Relaxed structures: P6/mmm MgB2(10-10) on P42/nmc ZrO2(101)

2 cells of MgB2(10-10) on 1 of ZrO2(101), with [0001] along [010]; the film is strained by +3.1% and +3.0% in the plane and −0.7% along its normal. The learned potential PET-MAD placed the film on the substrate, for up to three pairs of terminations. DFT then relaxed up to 6 Å on each side of the interface, with the rest of the substrate held and the rest of the film rigid, and the same atoms of each slab alone.

The interface (20 B, 10 Mg, 28 O and 14 Zr atoms), relaxed in r2SCAN+rVV10:
72
Lattice="3.5958 0 0 0 6.3232 0 0 0 46.08" pbc="T T F"
O 1.778 5.756 6.741
O 0.002 2.259 6.957
Zr 1.793 1.315 7.571
Zr 0.019 4.576 7.687
O 1.805 3.701 8.26
O 3.587 0.112 8.519
O 1.793 1.537 9.655
O 0.005 4.298 9.923
Zr 1.799 3.415 10.516
Zr 0.002 0.289 10.57
O 1.799 5.743 11.142
O 3.595 2.171 11.422
O 1.798 3.611 12.605
O 0 0.022 12.9
Zr 0 2.328 13.492
Zr 1.798 5.489 13.492
O 1.798 1.471 14.084
O 0 4.206 14.379
O 1.798 5.655 15.563
O 0 2.067 15.858
Zr 1.798 1.211 16.45
Zr 0 4.372 16.45
O 1.798 3.516 17.042
O 0 6.251 17.337
O 1.798 1.377 18.521
O 0 4.112 18.816
Zr 0 0.094 19.408
Zr 1.798 3.256 19.408
O 1.798 5.561 20
O 0 1.973 20.294
O 1.806 3.426 21.485
O 3.593 6.157 21.755
Zr 3.584 2.14 22.37
Zr 1.796 5.319 22.352
O 1.786 1.255 22.934
O 0.017 4.052 23.234
O 1.827 5.453 24.462
O 3.573 1.919 24.636
Zr 3.557 4.271 25.265
Zr 1.772 1.106 25.355
O 1.773 3.236 25.875
O 0.02 6.172 26.105
B 1.185 3.04 27.263
B 0.818 6.132 27.335
B 1.103 1.421 27.954
B 0.994 4.572 28.059
Mg 2.872 2.976 28.93
Mg 2.764 6.129 28.986
B 1.06 1.394 29.798
B 1.009 4.545 29.834
B 1.043 2.98 30.676
B 1.017 6.145 30.677
Mg 2.836 1.394 31.582
Mg 2.827 4.552 31.589
B 1.035 2.968 32.46
B 1.035 6.129 32.46
B 1.035 1.387 33.34
B 1.035 4.548 33.34
Mg 2.833 2.968 34.219
Mg 2.833 6.129 34.219
B 1.033 1.386 35.102
B 1.033 4.548 35.102
B 1.033 2.968 35.948
B 1.033 6.13 35.948
Mg 2.832 1.388 36.789
Mg 2.832 4.55 36.789
B 1.033 2.968 37.752
B 1.033 6.13 37.752
B 1.034 1.39 38.495
B 1.034 4.551 38.495
Mg 2.831 2.97 39.403
Mg 2.831 6.131 39.403

The slab of P42/nmc ZrO2(101) alone (28 O and 14 Zr atoms), relaxed in r2SCAN+rVV10:
42
Lattice="3.5958 0 0 0 6.3232 0 0 0 33.6" pbc="T T F"
O 1.778 5.756 7.082
O 0.002 2.259 7.298
Zr 1.793 1.315 7.912
Zr 0.019 4.576 8.028
O 1.805 3.701 8.6
O 3.587 0.112 8.859
O 1.793 1.537 9.996
O 0.005 4.298 10.264
Zr 0.002 0.289 10.911
Zr 1.799 3.415 10.856
O 1.799 5.743 11.483
O 3.595 2.171 11.762
O 1.798 3.611 12.946
O 0 0.022 13.241
Zr 0 2.328 13.833
Zr 1.798 5.489 13.833
O 1.798 1.471 14.425
O 0 4.206 14.72
O 1.798 5.655 15.904
O 0 2.067 16.198
Zr 1.798 1.211 16.79
Zr 0 4.372 16.79
O 1.798 3.516 17.383
O 0 6.251 17.677
O 1.798 1.377 18.861
O 0 4.112 19.156
Zr 0 0.094 19.748
Zr 1.798 3.256 19.748
O 1.798 5.561 20.34
O 0 1.973 20.635
O 1.789 3.409 21.825
O 0.002 6.17 22.101
Zr 0.016 2.168 22.725
Zr 1.798 5.299 22.678
O 1.813 1.278 23.322
O 3.575 4.052 23.583
O 1.763 5.466 24.733
O 0.021 1.892 24.982
Zr 1.857 1.02 25.554
Zr 3.576 4.274 25.667
O 1.795 3.318 26.28
O 3.515 6.143 26.499

The strained slab of P6/mmm MgB2(10-10) alone (20 B and 10 Mg atoms), relaxed in r2SCAN+rVV10:
30
Lattice="3.5958 0 0 0 6.3232 0 0 0 25.6" pbc="T T F"
B 1.043 3.011 6.839
B 1.043 6.172 6.839
B 1.042 1.429 7.263
B 1.042 4.591 7.263
Mg 2.84 3.004 8.303
Mg 2.84 6.166 8.303
B 1.042 1.42 9.155
B 1.042 4.582 9.155
B 1.042 3.002 10.006
B 1.042 6.164 10.006
Mg 2.84 1.422 10.92
Mg 2.84 4.583 10.92
B 1.042 3.003 11.788
B 1.042 6.165 11.788
B 1.042 1.422 12.668
B 1.042 4.584 12.668
Mg 2.84 3.003 13.547
Mg 2.84 6.165 13.547
B 1.04 1.421 14.43
B 1.04 4.583 14.43
B 1.04 3.003 15.276
B 1.04 6.165 15.276
Mg 2.84 1.424 16.117
Mg 2.84 4.585 16.117
B 1.041 3.004 17.079
B 1.041 6.165 17.079
B 1.042 1.425 17.822
B 1.042 4.586 17.822
Mg 2.839 3.005 18.731
Mg 2.839 6.167 18.731

The interface (20 B, 10 Mg, 28 O and 14 Zr atoms), relaxed in r2SCAN+rVV10:
72
Lattice="3.5958 0 0 0 6.3232 0 0 0 48" pbc="T T F"
O 1.778 5.756 7.457
O 0.002 2.259 7.673
Zr 1.793 1.315 8.287
Zr 0.019 4.576 8.403
O 1.805 3.701 8.975
O 3.587 0.112 9.234
O 1.793 1.537 10.371
O 0.005 4.298 10.639
Zr 1.799 3.415 11.231
Zr 0.002 0.289 11.286
O 1.799 5.743 11.858
O 3.595 2.171 12.137
O 1.798 3.611 13.321
O 0 0.022 13.616
Zr 0 2.328 14.208
Zr 1.798 5.489 14.208
O 1.798 1.471 14.8
O 0 4.206 15.094
O 1.798 5.655 16.279
O 0 2.067 16.573
Zr 1.798 1.211 17.165
Zr 0 4.372 17.165
O 1.798 3.516 17.757
O 0 6.251 18.052
O 1.798 1.377 19.236
O 0 4.112 19.531
Zr 0 0.094 20.123
Zr 1.798 3.256 20.123
O 1.798 5.561 20.715
O 0 1.973 21.01
O 1.776 3.421 22.192
O 0.008 6.159 22.483
Zr 0.038 2.142 23.083
Zr 1.806 5.302 23.069
O 1.836 1.285 23.677
O 3.543 4.019 23.968
O 1.673 5.477 25.126
O 0.065 1.877 25.415
Zr 1.892 1.058 26.016
Zr 0.122 4.231 26.026
O 1.915 3.277 26.69
O 3.348 6.036 26.912
Mg 2.466 2.896 28.728
Mg 2.717 6.032 28.795
B 0.871 1.282 29.653
B 0.782 4.427 29.686
B 0.804 2.856 30.406
B 0.845 6.017 30.392
Mg 2.628 1.282 31.364
Mg 2.604 4.433 31.37
B 0.814 2.856 32.26
B 0.82 6.015 32.254
B 0.818 1.274 33.071
B 0.808 4.436 33.079
Mg 2.613 2.855 33.993
Mg 2.613 6.017 33.993
B 0.815 1.274 34.872
B 0.815 4.436 34.872
B 0.815 2.855 35.752
B 0.815 6.017 35.752
Mg 2.614 1.275 36.596
Mg 2.614 4.437 36.596
B 0.816 2.856 37.499
B 0.816 6.018 37.499
B 0.816 1.276 38.354
B 0.816 4.437 38.354
Mg 2.614 2.86 39.186
Mg 2.614 6.021 39.186
B 0.816 1.279 40.213
B 0.816 4.441 40.213
B 0.814 2.86 40.67
B 0.814 6.022 40.67

The strained slab of P6/mmm MgB2(10-10) alone (20 B and 10 Mg atoms), relaxed in r2SCAN+rVV10:
30
Lattice="3.5958 0 0 0 6.3232 0 0 0 25.6" pbc="T T F"
Mg 2.592 2.874 6.772
Mg 2.592 6.036 6.772
B 0.795 1.294 7.735
B 0.795 4.455 7.735
B 0.795 2.874 8.468
B 0.795 6.036 8.468
Mg 2.593 1.294 9.42
Mg 2.593 4.455 9.42
B 0.795 2.874 10.301
B 0.795 6.036 10.301
B 0.794 1.294 11.149
B 0.794 4.455 11.149
Mg 2.593 2.874 12.053
Mg 2.593 6.036 12.053
B 0.795 1.294 12.933
B 0.795 4.455 12.933
B 0.795 2.874 13.812
B 0.795 6.036 13.812
Mg 2.594 1.294 14.656
Mg 2.594 4.456 14.656
B 0.796 2.875 15.559
B 0.796 6.037 15.559
B 0.796 1.295 16.414
B 0.796 4.457 16.414
Mg 2.594 2.879 17.246
Mg 2.594 6.04 17.246
B 0.796 1.298 18.273
B 0.796 4.46 18.273
B 0.794 2.879 18.73
B 0.794 6.041 18.73
